Relaxed surfaces of CdSrFeGaO5 (P212121)

Miller indices refer to the conventional cell with roughly a = 5.5 Å, b = 14.8 Å, c = 5.7 Å. A slab's termination, or an adsorbate's site, needn't be the most stable one. Unless it was free, the lattice is the bulk crystal's, which may come from another functional.

A (001) slab with OH added as an adsorbate (Cd8Fe8Ga8HO41Sr8, net moment 1 μB), relaxed in r2SCAN+U with the first 20 atoms held:
74
Lattice="5.4811 0 0 0 14.8745 0 0 0 26.5084" pbc="T T F"
O 4.266 14.866 6.569
O 4.348 7.153 6.946
O 4.803 3.912 7.06
Sr 0.051 9.112 7.15
O 2.739 9.424 7.274
O 3.151 12.557 7.517
Ga 3.136 3.953 7.637
Cd 5.368 13.224 7.62
Sr 0.021 1.729 7.723
Fe 2.93 14.483 7.728
Cd 0.201 5.712 7.881
Fe 2.94 7.571 8.045
O 2.407 2.403 8.131
O 2.399 5.501 8.164
Ga 2.518 10.993 8.16
O 0.62 11.22 8.389
O 1.279 14.581 8.653
O 1.158 7.725 8.908
O 3.995 14.762 9.309
O 3.864 7.859 9.683
O 3.371 10.959 9.842
Ga 5.238 11.119 10.082
Cd 2.767 1.705 10.249
O 5.082 2.187 10.217
O 5.395 5.417 10.163
Fe 0.08 7.543 10.505
Fe 5.417 0.092 10.558
Sr 2.846 5.777 10.651
Sr 2.648 13.219 10.688
O 0.102 12.757 10.846
Ga 0.154 3.778 10.935
Cd 2.574 9.199 10.943
O 0.305 9.625 10.951
O 1.966 3.542 11.41
O 1.511 0.373 11.573
O 1.469 7.369 11.933
O 4.224 0.073 12.121
O 4.253 7.086 12.353
O 4.717 3.897 12.591
Ga 2.906 3.669 13.059
O 2.819 9.555 13.142
O 3.071 12.691 13.065
Cd 5.34 13.117 13.058
Sr 0.139 1.676 13.349
Sr 5.426 9.105 13.331
Fe 2.741 7.365 13.462
Fe 2.851 14.789 13.518
Cd 0.072 5.749 13.661
O 2.658 2.034 13.843
O 2.379 5.273 13.776
Ga 2.526 11.188 13.928
O 0.661 11.377 14.154
O 1.154 14.466 14.336
O 1.193 7.494 14.783
O 4.006 7.786 15.085
O 3.928 14.617 15.095
O 3.405 11.062 15.613
O 5.154 1.974 15.839
O 5.145 5.077 15.798
Ga 5.298 11.292 15.841
Fe 0.216 14.754 15.967
Cd 2.95 1.751 16.127
Fe 0.049 7.727 16.235
Ga 0.405 3.54 16.319
Sr 2.807 5.756 16.3
Cd 2.636 9.041 16.405
O 0.495 9.708 16.397
O 0.028 12.876 16.714
Sr 2.804 13.201 16.788
O 2.07 3.578 16.908
O 1.625 0.297 17.061
O 1.259 7.374 17.382
O 4.158 7.673 17.574
H 4.61 7.739 18.423

A (001) slab with O added as an adsorbate (Cd8Fe8Ga8O41Sr8), relaxed in r2SCAN+U with the first 20 atoms held:
73
Lattice="5.4811 0 0 0 14.8745 0 0 0 26.5084" pbc="T T F"
O 4.266 14.866 6.569
O 4.348 7.153 6.946
O 4.803 3.912 7.06
Sr 0.051 9.112 7.15
O 2.739 9.424 7.274
O 3.151 12.557 7.517
Ga 3.136 3.953 7.637
Cd 5.368 13.224 7.62
Sr 0.021 1.729 7.723
Fe 2.93 14.483 7.728
Cd 0.201 5.712 7.881
Fe 2.94 7.571 8.045
O 2.407 2.403 8.131
O 2.399 5.501 8.164
Ga 2.518 10.993 8.16
O 0.62 11.22 8.389
O 1.279 14.581 8.653
O 1.158 7.725 8.908
O 3.995 14.762 9.309
O 3.864 7.859 9.683
O 3.377 10.95 9.836
O 5.388 5.387 10.132
Ga 5.24 11.102 10.08
Cd 2.787 1.715 10.245
O 5.134 2.14 10.25
Fe 5.448 0.071 10.535
Fe 0.06 7.528 10.543
Sr 2.655 13.173 10.637
Sr 2.83 5.789 10.652
O 0.09 12.777 10.809
Ga 0.156 3.782 10.934
Cd 2.581 9.165 10.955
O 0.319 9.641 10.968
O 1.967 3.504 11.411
O 1.561 0.317 11.633
O 1.464 7.367 11.934
O 4.26 0.074 12.121
O 4.247 7.081 12.275
O 4.708 3.907 12.574
O 3.031 12.753 13.047
Cd 5.324 13.111 13.023
Ga 2.911 3.688 13.058
O 2.861 9.6 13.118
Sr 0.134 1.72 13.302
Sr 5.445 9.067 13.349
Fe 2.771 14.801 13.365
Fe 2.741 7.325 13.511
Cd 0.025 5.818 13.738
O 2.691 2 13.794
O 2.326 5.239 13.796
Ga 2.53 11.204 13.895
O 0.662 11.42 14.117
O 1.13 14.498 14.341
O 1.245 7.528 14.816
O 4.068 7.62 14.932
O 3.919 14.585 15.16
O 3.414 11.107 15.572
O 4.975 4.76 15.691
O 5.187 1.795 15.847
Ga 5.286 11.312 15.789
Fe 0.129 14.754 15.93
Cd 2.946 1.724 16.023
Ga 0.419 3.418 16.325
Fe 5.429 7.789 16.342
Sr 2.815 5.777 16.383
Cd 2.593 8.964 16.427
O 0.536 9.784 16.374
O 0.027 12.957 16.642
Sr 2.728 13.127 16.757
O 2.076 3.467 16.911
O 1.485 0.252 16.953
O 1.166 7.274 17.414
O 4.096 7.799 17.464

A (001) slab with O added as an adsorbate (Cd8Fe8Ga8O41Sr8), relaxed in r2SCAN+U with the first 20 atoms held:
73
Lattice="5.4811 0 0 0 14.8745 0 0 0 26.5084" pbc="T T F"
O 4.266 14.866 6.569
O 4.348 7.153 6.946
O 4.803 3.912 7.06
Sr 0.051 9.112 7.15
O 2.739 9.424 7.274
O 3.151 12.557 7.517
Ga 3.136 3.953 7.637
Cd 5.368 13.224 7.62
Sr 0.021 1.729 7.723
Fe 2.93 14.483 7.728
Cd 0.201 5.712 7.881
Fe 2.94 7.571 8.045
O 2.407 2.403 8.131
O 2.399 5.501 8.164
Ga 2.518 10.993 8.16
O 0.62 11.22 8.389
O 1.279 14.581 8.653
O 1.158 7.725 8.908
O 3.995 14.762 9.309
O 3.864 7.859 9.683
O 3.362 10.949 9.842
Ga 5.228 11.113 10.084
O 5.045 2.223 10.202
O 5.384 5.457 10.192
Cd 2.746 1.712 10.254
Fe 0.103 7.583 10.457
Fe 5.381 0.126 10.574
Sr 2.813 5.77 10.673
Sr 2.621 13.233 10.689
O 0.088 12.745 10.842
O 0.284 9.595 10.942
Ga 0.124 3.798 10.951
Cd 2.581 9.205 10.994
O 1.932 3.544 11.424
O 1.479 0.398 11.547
O 1.426 7.354 11.993
O 4.202 0.095 12.131
O 4.044 7.032 12.469
O 4.671 3.907 12.594
Cd 5.315 13.139 13.039
Ga 2.868 3.639 13.083
O 2.809 9.625 13.126
O 3.032 12.732 13.065
Sr 0.129 1.682 13.374
Sr 5.363 9.101 13.367
Fe 2.642 7.296 13.55
Fe 2.847 14.76 13.573
O 2.293 5.19 13.848
Cd 5.472 5.692 13.761
O 2.659 1.999 13.861
Ga 2.481 11.23 13.936
O 0.61 11.408 14.109
O 1.122 14.48 14.334
O 1.145 7.442 14.69
O 3.802 7.66 14.927
O 3.904 14.563 15.148
O 3.362 11.084 15.618
Ga 5.263 11.303 15.806
O 5.147 1.924 15.864
O 5.085 4.999 15.859
Fe 0.215 14.722 15.984
Cd 2.946 1.726 16.159
O 0.467 9.668 16.173
Fe 5.445 7.736 16.325
Ga 0.39 3.488 16.376
Sr 2.795 5.735 16.422
Cd 2.607 9.026 16.433
O 0.048 12.839 16.739
Sr 2.811 13.167 16.91
O 2.051 3.53 16.963
O 1.624 0.261 17.08
O 1.227 7.362 17.388
O 4.136 7.763 17.444

A (001) slab with O2H added as an adsorbate (Cd8Fe8Ga8HO42Sr8, net moment 1 μB), relaxed in r2SCAN+U with the first 20 atoms held:
75
Lattice="5.4811 0 0 0 14.8745 0 0 0 26.5084" pbc="T T F"
O 4.266 14.866 6.569
O 4.348 7.153 6.946
O 4.803 3.912 7.06
Sr 0.051 9.112 7.15
O 2.739 9.424 7.274
O 3.151 12.557 7.517
Ga 3.136 3.953 7.637
Cd 5.368 13.224 7.62
Sr 0.021 1.729 7.723
Fe 2.93 14.483 7.728
Cd 0.201 5.712 7.881
Fe 2.94 7.571 8.045
O 2.407 2.403 8.131
O 2.399 5.501 8.164
Ga 2.518 10.993 8.16
O 0.62 11.22 8.389
O 1.279 14.581 8.653
O 1.158 7.725 8.908
O 3.995 14.762 9.309
O 3.864 7.859 9.683
O 3.37 10.954 9.844
Ga 5.238 11.115 10.083
Cd 2.765 1.703 10.246
O 5.081 2.19 10.213
O 5.396 5.418 10.164
Fe 0.083 7.546 10.504
Fe 5.414 0.097 10.557
Sr 2.847 5.776 10.65
Sr 2.642 13.221 10.676
O 0.1 12.756 10.838
Ga 0.155 3.778 10.934
Cd 2.579 9.199 10.956
O 0.304 9.624 10.96
O 1.968 3.538 11.407
O 1.509 0.374 11.566
O 1.47 7.369 11.933
O 4.224 0.077 12.122
O 4.253 7.08 12.363
O 4.72 3.893 12.591
O 3.068 12.694 13.044
Cd 5.34 13.116 13.042
Ga 2.909 3.657 13.054
O 2.816 9.551 13.163
Sr 0.147 1.673 13.347
Sr 5.428 9.093 13.35
Fe 2.734 7.348 13.462
Fe 2.857 14.773 13.524
Cd 0.063 5.738 13.676
O 2.664 2.027 13.846
O 2.378 5.261 13.766
Ga 2.52 11.202 13.917
O 0.655 11.382 14.141
O 1.151 14.461 14.325
O 1.198 7.471 14.792
O 4.013 7.762 15.106
O 3.926 14.588 15.104
O 3.399 11.087 15.602
O 5.155 1.947 15.841
O 5.144 5.046 15.808
Ga 5.295 11.294 15.829
Fe 0.223 14.733 15.961
Cd 2.956 1.735 16.129
Ga 0.401 3.51 16.334
Sr 2.792 5.722 16.274
Fe 0.06 7.712 16.266
Cd 2.608 9.059 16.317
O 0.479 9.692 16.347
O 0.046 12.861 16.722
Sr 2.819 13.19 16.837
O 2.067 3.552 16.919
O 1.631 0.282 17.059
O 1.28 7.366 17.387
O 4.088 7.676 17.514
O 4.342 7.582 18.938
H 3.427 7.509 19.248

A (001) slab with O2H added as an adsorbate (Cd8Fe8Ga8HO42Sr8, net moment 1 μB), relaxed in r2SCAN+U with the first 20 atoms held:
75
Lattice="5.4811 0 0 0 14.8745 0 0 0 26.5084" pbc="T T F"
O 4.266 14.866 6.569
O 4.348 7.153 6.946
O 4.803 3.912 7.06
Sr 0.051 9.112 7.15
O 2.739 9.424 7.274
O 3.151 12.557 7.517
Ga 3.136 3.953 7.637
Cd 5.368 13.224 7.62
Sr 0.021 1.729 7.723
Fe 2.93 14.483 7.728
Cd 0.201 5.712 7.881
Fe 2.94 7.571 8.045
O 2.407 2.403 8.131
O 2.399 5.501 8.164
Ga 2.518 10.993 8.16
O 0.62 11.22 8.389
O 1.279 14.581 8.653
O 1.158 7.725 8.908
O 3.995 14.762 9.309
O 3.864 7.859 9.683
O 3.356 10.952 9.845
Ga 5.222 11.12 10.079
O 5.04 2.216 10.205
O 5.372 5.45 10.187
Cd 2.74 1.712 10.255
Fe 0.109 7.583 10.456
Fe 5.378 0.111 10.575
Sr 2.819 5.778 10.683
Sr 2.619 13.232 10.694
O 0.077 12.755 10.841
Ga 0.116 3.795 10.944
O 0.279 9.609 10.938
Cd 2.575 9.203 10.994
O 1.92 3.546 11.426
O 1.474 0.394 11.554
O 1.426 7.36 11.956
O 4.189 0.087 12.133
O 4.042 7.037 12.513
O 4.652 3.903 12.587
Cd 5.296 13.137 13.041
Ga 2.85 3.644 13.087
O 2.793 9.634 13.131
O 3.01 12.731 13.082
Sr 5.324 9.118 13.331
Sr 0.112 1.685 13.362
Fe 2.63 7.297 13.587
Fe 2.821 14.765 13.57
Cd 5.46 5.673 13.741
O 2.634 2.003 13.858
O 2.284 5.195 13.865
Ga 2.449 11.228 13.95
O 0.576 11.404 14.119
O 1.095 14.482 14.335
O 1.118 7.457 14.6
O 3.747 7.701 15.022
O 3.872 14.581 15.157
O 3.313 11.088 15.647
O 5.12 1.96 15.842
Ga 5.221 11.313 15.811
O 5.11 5.059 15.881
Fe 0.183 14.734 15.979
Cd 2.921 1.731 16.154
Fe 0.036 7.756 16.231
O 0.403 9.681 16.217
Ga 0.374 3.511 16.369
Sr 2.786 5.727 16.479
Cd 2.583 9.072 16.524
O 0.01 12.851 16.739
Sr 2.781 13.187 16.924
O 2.031 3.527 16.973
O 1.585 0.276 17.079
O 1.332 7.416 17.434
O 4.115 7.721 17.58
H 0.12 7.687 18.704
O 4.642 7.82 18.92

A (001) slab with O2H added as an adsorbate (Cd8Fe8Ga8HO42Sr8, net moment 1 μB), relaxed in r2SCAN+U with the first 20 atoms held:
75
Lattice="5.4811 0 0 0 14.8745 0 0 0 26.5084" pbc="T T F"
O 4.266 14.866 6.569
O 4.348 7.153 6.946
O 4.803 3.912 7.06
Sr 0.051 9.112 7.15
O 2.739 9.424 7.274
O 3.151 12.557 7.517
Ga 3.136 3.953 7.637
Cd 5.368 13.224 7.62
Sr 0.021 1.729 7.723
Fe 2.93 14.483 7.728
Cd 0.201 5.712 7.881
Fe 2.94 7.571 8.045
O 2.407 2.403 8.131
O 2.399 5.501 8.164
Ga 2.518 10.993 8.16
O 0.62 11.22 8.389
O 1.279 14.581 8.653
O 1.158 7.725 8.908
O 3.995 14.762 9.309
O 3.864 7.859 9.683
O 3.37 10.957 9.843
Ga 5.238 11.118 10.081
Cd 2.767 1.707 10.25
O 5.077 2.192 10.212
O 5.395 5.42 10.165
Fe 0.086 7.546 10.499
Fe 5.414 0.092 10.557
Sr 2.851 5.775 10.654
Sr 2.646 13.223 10.687
O 0.101 12.757 10.839
Ga 0.154 3.779 10.932
Cd 2.579 9.202 10.956
O 0.305 9.625 10.953
O 1.964 3.543 11.417
O 1.507 0.379 11.558
O 1.47 7.368 11.93
O 4.223 0.073 12.126
O 4.25 7.082 12.377
O 4.715 3.894 12.588
Cd 5.343 13.117 13.047
Ga 2.908 3.662 13.065
O 3.072 12.688 13.059
O 2.82 9.555 13.159
Sr 0.152 1.674 13.342
Sr 5.422 9.109 13.333
Fe 2.732 7.353 13.466
Fe 2.865 14.771 13.537
Cd 0.075 5.727 13.664
O 2.668 2.026 13.846
O 2.382 5.265 13.785
Ga 2.523 11.196 13.937
O 0.655 11.382 14.142
O 1.153 14.466 14.324
O 1.191 7.483 14.771
O 3.988 7.785 15.128
O 3.929 14.589 15.116
O 3.399 11.081 15.624
O 5.162 1.957 15.833
O 5.15 5.059 15.8
Ga 5.299 11.301 15.834
Fe 0.231 14.739 15.963
Cd 2.964 1.739 16.131
Fe 0.054 7.721 16.204
Ga 0.409 3.521 16.323
Sr 2.815 5.733 16.329
Cd 2.622 9.065 16.419
O 0.487 9.703 16.35
O 0.056 12.868 16.724
O 2.073 3.559 16.909
Sr 2.826 13.195 16.863
O 1.637 0.288 17.058
O 1.274 7.388 17.387
O 4.203 7.652 17.554
H 0.161 7.497 18.713
O 4.669 7.569 18.904

A (001) slab with OH added as an adsorbate (Cd8Fe8Ga8HO41Sr8, net moment 1 μB), relaxed in r2SCAN+U with the first 20 atoms held:
74
Lattice="5.4811 0 0 0 14.8745 0 0 0 26.5084" pbc="T T F"
O 4.266 14.866 6.569
O 4.348 7.153 6.946
O 4.803 3.912 7.06
Sr 0.051 9.112 7.15
O 2.739 9.424 7.274
O 3.151 12.557 7.517
Ga 3.136 3.953 7.637
Cd 5.368 13.224 7.62
Sr 0.021 1.729 7.723
Fe 2.93 14.483 7.728
Cd 0.201 5.712 7.881
Fe 2.94 7.571 8.045
O 2.407 2.403 8.131
O 2.399 5.501 8.164
Ga 2.518 10.993 8.16
O 0.62 11.22 8.389
O 1.279 14.581 8.653
O 1.158 7.725 8.908
O 3.995 14.762 9.309
O 3.864 7.859 9.683
O 3.37 10.956 9.84
Ga 5.235 11.127 10.086
O 5.091 2.168 10.23
O 5.388 5.411 10.152
Cd 2.76 1.691 10.25
Fe 0.089 7.548 10.494
Fe 5.405 0.068 10.571
Sr 2.862 5.769 10.66
Sr 2.628 13.202 10.665
Ga 0.146 3.778 10.926
O 0.07 12.773 10.853
Cd 2.578 9.201 10.952
O 0.308 9.637 10.951
O 1.957 3.521 11.392
O 1.503 0.333 11.631
O 1.477 7.372 11.887
O 4.186 0.081 12.093
O 4.248 7.086 12.386
O 4.685 3.92 12.572
Ga 2.88 3.646 13.049
O 2.965 12.742 13.041
Cd 5.262 13.16 13.098
O 2.831 9.591 13.151
Sr 0.085 1.7 13.321
Sr 5.385 9.105 13.322
Fe 2.737 14.836 13.446
Fe 2.71 7.377 13.458
Cd 0.049 5.755 13.677
O 2.627 2.004 13.82
O 2.34 5.229 13.783
Ga 2.459 11.229 13.906
O 0.586 11.37 14.095
O 1.045 14.526 14.427
O 1.244 7.531 14.652
O 3.911 14.593 14.995
O 3.968 7.741 15.242
O 5.099 2.195 15.63
O 3.318 11.135 15.605
Ga 5.235 11.297 15.795
O 5.239 5.276 15.915
Fe 0.023 14.783 16.001
Cd 2.965 1.773 16.159
Fe 0.161 7.729 16.209
Ga 0.407 3.641 16.277
Sr 2.776 5.745 16.27
Cd 2.584 9.115 16.327
O 0.336 9.682 16.35
O 0.108 12.839 16.649
Sr 2.725 13.287 16.8
O 2.05 3.564 16.929
O 1.366 0.375 16.958
O 1.524 7.477 17.391
O 4.252 0.261 17.494
H 4.816 0.585 18.205

A (001) slab with OH added as an adsorbate (Cd8Fe8Ga8HO41Sr8, net moment 3 μB), relaxed in r2SCAN+U with the first 20 atoms held:
74
Lattice="5.4811 0 0 0 14.8745 0 0 0 26.5084" pbc="T T F"
O 4.266 14.866 6.569
O 4.348 7.153 6.946
O 4.803 3.912 7.06
Sr 0.051 9.112 7.15
O 2.739 9.424 7.274
O 3.151 12.557 7.517
Ga 3.136 3.953 7.637
Cd 5.368 13.224 7.62
Sr 0.021 1.729 7.723
Fe 2.93 14.483 7.728
Cd 0.201 5.712 7.881
Fe 2.94 7.571 8.045
O 2.407 2.403 8.131
O 2.399 5.501 8.164
Ga 2.518 10.993 8.16
O 0.62 11.22 8.389
O 1.279 14.581 8.653
O 1.158 7.725 8.908
O 3.995 14.762 9.309
O 3.864 7.859 9.683
O 3.373 10.957 9.839
Ga 5.238 11.13 10.092
O 5.082 2.189 10.223
O 5.38 5.421 10.158
Cd 2.761 1.696 10.261
Fe 0.091 7.545 10.471
Fe 5.398 0.073 10.574
Sr 2.867 5.758 10.655
Sr 2.631 13.211 10.67
Ga 0.134 3.787 10.949
O 0.303 9.626 10.948
O 0.078 12.77 10.861
Cd 2.574 9.212 10.951
O 1.948 3.536 11.405
O 1.498 0.346 11.623
O 1.45 7.363 11.875
O 4.173 0.091 12.084
O 4.217 7.05 12.467
O 4.67 3.915 12.588
O 3.004 12.723 13.032
Ga 2.863 3.663 13.068
O 2.841 9.563 13.146
Cd 5.285 13.184 13.112
Sr 0.088 1.666 13.324
Sr 5.353 9.082 13.323
Fe 2.617 7.327 13.419
Fe 2.74 14.82 13.47
O 2.299 5.251 13.798
Cd 5.469 5.739 13.787
O 2.618 2.037 13.861
Ga 2.488 11.209 13.885
O 0.615 11.346 14.063
O 1.08 14.508 14.431
O 1.268 7.575 14.719
O 3.928 14.613 14.975
O 4.059 7.764 15.439
O 3.385 11.146 15.574
O 5.186 1.933 15.69
Ga 5.28 11.388 15.757
O 5.108 4.977 15.858
Fe 0.016 14.852 16.04
Cd 2.974 1.731 16.17
Ga 0.432 3.457 16.306
Sr 2.765 5.75 16.31
Fe 0.228 7.94 16.311
Cd 2.674 9.162 16.403
O 0.459 9.862 16.476
O 0.116 12.976 16.558
Sr 2.703 13.315 16.723
O 1.356 0.382 17.007
O 2.071 3.528 16.957
O 4.239 0.22 17.504
O 1.557 7.524 17.463
H 4.777 0.534 18.238

A (001) slab with OH added as an adsorbate (Cd8Fe8Ga8HO41Sr8, net moment 1 μB), relaxed in r2SCAN+U with the first 20 atoms held:
74
Lattice="5.4811 0 0 0 14.8745 0 0 0 26.5084" pbc="T T F"
O 4.266 14.866 6.569
O 4.348 7.153 6.946
O 4.803 3.912 7.06
Sr 0.051 9.112 7.15
O 2.739 9.424 7.274
O 3.151 12.557 7.517
Ga 3.136 3.953 7.637
Cd 5.368 13.224 7.62
Sr 0.021 1.729 7.723
Fe 2.93 14.483 7.728
Cd 0.201 5.712 7.881
Fe 2.94 7.571 8.045
O 2.407 2.403 8.131
O 2.399 5.501 8.164
Ga 2.518 10.993 8.16
O 0.62 11.22 8.389
O 1.279 14.581 8.653
O 1.158 7.725 8.908
O 3.995 14.762 9.309
O 3.864 7.859 9.683
O 3.367 10.961 9.839
Ga 5.231 11.131 10.084
Cd 2.753 1.685 10.245
O 5.1 2.158 10.222
O 5.393 5.402 10.159
Fe 0.086 7.547 10.499
Fe 5.399 0.093 10.58
Sr 2.86 5.773 10.679
Sr 2.619 13.203 10.656
Ga 0.149 3.765 10.927
Cd 2.565 9.199 10.924
O 0.304 9.643 10.948
O 0.064 12.777 10.85
O 1.964 3.508 11.38
O 1.499 0.325 11.654
O 1.483 7.387 11.89
O 4.179 0.096 12.095
O 4.256 7.098 12.371
O 4.681 3.907 12.568
Ga 2.874 3.621 13.047
O 2.962 12.752 13.038
O 2.833 9.609 13.135
Cd 5.252 13.153 13.081
Sr 5.413 9.118 13.323
Sr 0.055 1.7 13.391
Fe 2.722 14.844 13.426
Fe 2.76 7.487 13.476
Cd 0.101 5.764 13.602
O 2.6 1.979 13.818
O 2.316 5.176 13.796
Ga 2.458 11.243 13.907
O 0.588 11.382 14.103
O 1.031 14.495 14.441
O 1.255 7.522 14.626
O 3.917 14.61 14.982
O 3.951 7.783 15.176
O 4.999 2.413 15.619
O 3.312 11.148 15.606
Ga 5.232 11.269 15.802
O 5.284 5.456 15.977
Fe 0.014 14.715 15.991
Cd 2.936 1.812 16.17
Sr 2.794 5.763 16.229
Fe 0.167 7.633 16.181
Ga 0.382 3.774 16.323
Cd 2.57 9.133 16.342
O 0.314 9.643 16.321
O 0.102 12.817 16.661
Sr 2.721 13.302 16.795
O 1.349 0.388 16.925
O 2.023 3.615 16.952
O 4.261 0.286 17.445
O 1.559 7.487 17.371
H 4.828 0.611 18.151

A (001) slab with O added as an adsorbate (Cd8Fe8Ga8O41Sr8, net moment 2 μB), relaxed in r2SCAN+U with the first 20 atoms held:
73
Lattice="5.4811 0 0 0 14.8745 0 0 0 26.5084" pbc="T T F"
O 4.266 14.866 6.569
O 4.348 7.153 6.946
O 4.803 3.912 7.06
Sr 0.051 9.112 7.15
O 2.739 9.424 7.274
O 3.151 12.557 7.517
Ga 3.136 3.953 7.637
Cd 5.368 13.224 7.62
Sr 0.021 1.729 7.723
Fe 2.93 14.483 7.728
Cd 0.201 5.712 7.881
Fe 2.94 7.571 8.045
O 2.407 2.403 8.131
O 2.399 5.501 8.164
Ga 2.518 10.993 8.16
O 0.62 11.22 8.389
O 1.279 14.581 8.653
O 1.158 7.725 8.908
O 3.995 14.762 9.309
O 3.864 7.859 9.683
O 3.365 10.96 9.84
Ga 5.23 11.147 10.099
O 5.078 2.199 10.169
O 5.393 5.417 10.186
Cd 2.727 1.679 10.263
Fe 0.086 7.546 10.459
Fe 5.344 0.166 10.627
Sr 2.863 5.737 10.656
Sr 2.58 13.233 10.651
Cd 2.549 9.224 10.915
O 0.294 9.621 10.938
O 0.056 12.767 10.894
Ga 0.141 3.751 10.952
O 1.956 3.536 11.403
O 1.442 0.365 11.676
O 1.436 7.349 11.891
O 4.104 0.194 12.068
O 4.203 7.065 12.457
O 4.645 3.883 12.57
O 2.986 12.686 12.968
Ga 2.841 3.614 13.091
O 2.797 9.542 13.144
Cd 5.226 13.189 13.124
Sr 5.332 9.136 13.323
Fe 2.652 0.002 13.437
Fe 2.64 7.433 13.388
Sr 5.433 1.662 13.609
Cd 0.066 5.703 13.605
O 2.289 5.228 13.79
O 2.484 2.017 13.897
Ga 2.452 11.229 13.871
O 0.595 11.331 14.118
O 1.084 14.405 14.467
O 1.215 7.603 14.669
O 3.998 14.602 14.801
O 4.034 7.862 15.365
O 4.597 3.093 15.492
O 3.346 11.149 15.56
Ga 5.249 11.236 15.814
O 5.4 5.732 15.984
Fe 5.412 14.662 16.094
Sr 2.885 5.732 16.186
Fe 0.208 7.645 16.155
Cd 2.923 1.873 16.318
Cd 2.573 9.207 16.301
Ga 0.341 3.956 16.378
O 0.363 9.584 16.364
O 0.113 12.757 16.7
Sr 2.663 13.406 16.677
O 1.3 0.515 16.871
O 1.926 3.723 17.046
O 4.234 0.312 17.257
O 1.486 7.476 17.282

A (001) slab with O2H added as an adsorbate (Cd8Fe8Ga8HO42Sr8, net moment 3 μB), relaxed in r2SCAN+U with the first 20 atoms held:
75
Lattice="5.4811 0 0 0 14.8745 0 0 0 26.5084" pbc="T T F"
O 4.266 14.866 6.569
O 4.348 7.153 6.946
O 4.803 3.912 7.06
Sr 0.051 9.112 7.15
O 2.739 9.424 7.274
O 3.151 12.557 7.517
Ga 3.136 3.953 7.637
Cd 5.368 13.224 7.62
Sr 0.021 1.729 7.723
Fe 2.93 14.483 7.728
Cd 0.201 5.712 7.881
Fe 2.94 7.571 8.045
O 2.407 2.403 8.131
O 2.399 5.501 8.164
Ga 2.518 10.993 8.16
O 0.62 11.22 8.389
O 1.279 14.581 8.653
O 1.158 7.725 8.908
O 3.995 14.762 9.309
O 3.864 7.859 9.683
O 3.371 10.953 9.84
Ga 5.237 11.125 10.089
O 5.078 2.189 10.229
O 5.381 5.424 10.156
Cd 2.76 1.699 10.26
Fe 0.093 7.544 10.473
Fe 5.4 0.069 10.569
Sr 2.865 5.761 10.656
Sr 2.633 13.21 10.67
O 0.079 12.768 10.85
Ga 0.133 3.79 10.946
O 0.305 9.625 10.95
Cd 2.579 9.21 10.963
O 1.944 3.536 11.41
O 1.5 0.344 11.606
O 1.453 7.365 11.88
O 4.181 0.081 12.098
O 4.216 7.049 12.466
O 4.671 3.92 12.586
O 3.012 12.725 13.036
Ga 2.869 3.663 13.068
Cd 5.297 13.173 13.091
O 2.843 9.569 13.16
Sr 0.108 1.673 13.303
Sr 5.359 9.079 13.322
Fe 2.623 7.315 13.435
Fe 2.754 14.804 13.488
O 2.632 2.026 13.846
O 2.3 5.244 13.807
Cd 5.466 5.733 13.797
Ga 2.49 11.217 13.896
O 0.614 11.349 14.057
O 1.076 14.505 14.41
O 1.253 7.561 14.715
O 3.901 14.594 15.035
O 4.042 7.752 15.428
O 3.38 11.157 15.59
O 5.179 1.917 15.669
Ga 5.278 11.39 15.748
O 5.085 4.953 15.858
Fe 0.029 14.828 16.024
Cd 2.969 1.748 16.14
Ga 0.407 3.436 16.316
Sr 2.756 5.738 16.327
Fe 0.215 7.934 16.303
Cd 2.665 9.157 16.393
O 0.451 9.855 16.452
O 0.134 12.975 16.554
Sr 2.721 13.291 16.818
O 2.051 3.52 16.942
O 1.387 0.389 17.006
O 4.31 0.227 17.487
O 1.543 7.525 17.454
H 0.346 0.303 18.555
O 4.914 0.001 18.771

A (001) slab with O2H added as an adsorbate (Cd8Fe8Ga8HO42Sr8, net moment 1 μB), relaxed in r2SCAN+U with the first 20 atoms held:
75
Lattice="5.4811 0 0 0 14.8745 0 0 0 26.5084" pbc="T T F"
O 4.266 14.866 6.569
O 4.348 7.153 6.946
O 4.803 3.912 7.06
Sr 0.051 9.112 7.15
O 2.739 9.424 7.274
O 3.151 12.557 7.517
Ga 3.136 3.953 7.637
Cd 5.368 13.224 7.62
Sr 0.021 1.729 7.723
Fe 2.93 14.483 7.728
Cd 0.201 5.712 7.881
Fe 2.94 7.571 8.045
O 2.407 2.403 8.131
O 2.399 5.501 8.164
Ga 2.518 10.993 8.16
O 0.62 11.22 8.389
O 1.279 14.581 8.653
O 1.158 7.725 8.908
O 3.995 14.762 9.309
O 3.864 7.859 9.683
O 3.366 10.958 9.84
Ga 5.23 11.126 10.081
Cd 2.75 1.689 10.243
O 5.096 2.157 10.223
O 5.394 5.404 10.157
Fe 0.088 7.547 10.499
Fe 5.399 0.096 10.578
Sr 2.617 13.2 10.648
Sr 2.862 5.773 10.686
O 0.065 12.775 10.841
Ga 0.147 3.766 10.924
Cd 2.567 9.195 10.931
O 0.305 9.644 10.951
O 1.956 3.504 11.391
O 1.502 0.323 11.642
O 1.479 7.385 11.892
O 4.189 0.091 12.109
O 4.25 7.097 12.374
O 4.673 3.914 12.559
O 2.965 12.748 13.034
Ga 2.876 3.615 13.055
O 2.828 9.615 13.144
Cd 5.256 13.133 13.058
Sr 5.414 9.115 13.327
Sr 0.071 1.716 13.381
Fe 2.733 14.837 13.426
Fe 2.763 7.499 13.491
Cd 0.108 5.764 13.592
O 2.607 1.96 13.807
O 2.307 5.159 13.813
Ga 2.456 11.249 13.919
O 0.585 11.382 14.107
O 1.025 14.485 14.416
O 1.249 7.512 14.624
O 3.897 14.588 15.021
O 3.94 7.793 15.167
O 4.954 2.49 15.565
O 3.304 11.163 15.621
Ga 5.228 11.26 15.806
Fe 0.022 14.67 15.95
O 5.275 5.494 16.001
Cd 2.922 1.841 16.15
Sr 2.793 5.763 16.242
Fe 0.165 7.614 16.181
Ga 0.355 3.801 16.332
O 0.302 9.632 16.314
Cd 2.566 9.14 16.351
O 0.117 12.804 16.671
O 1.356 0.392 16.913
Sr 2.724 13.282 16.877
O 1.994 3.619 16.954
O 4.303 0.316 17.374
O 1.565 7.496 17.368
H 0.374 0.765 18.279
O 4.925 0.666 18.614
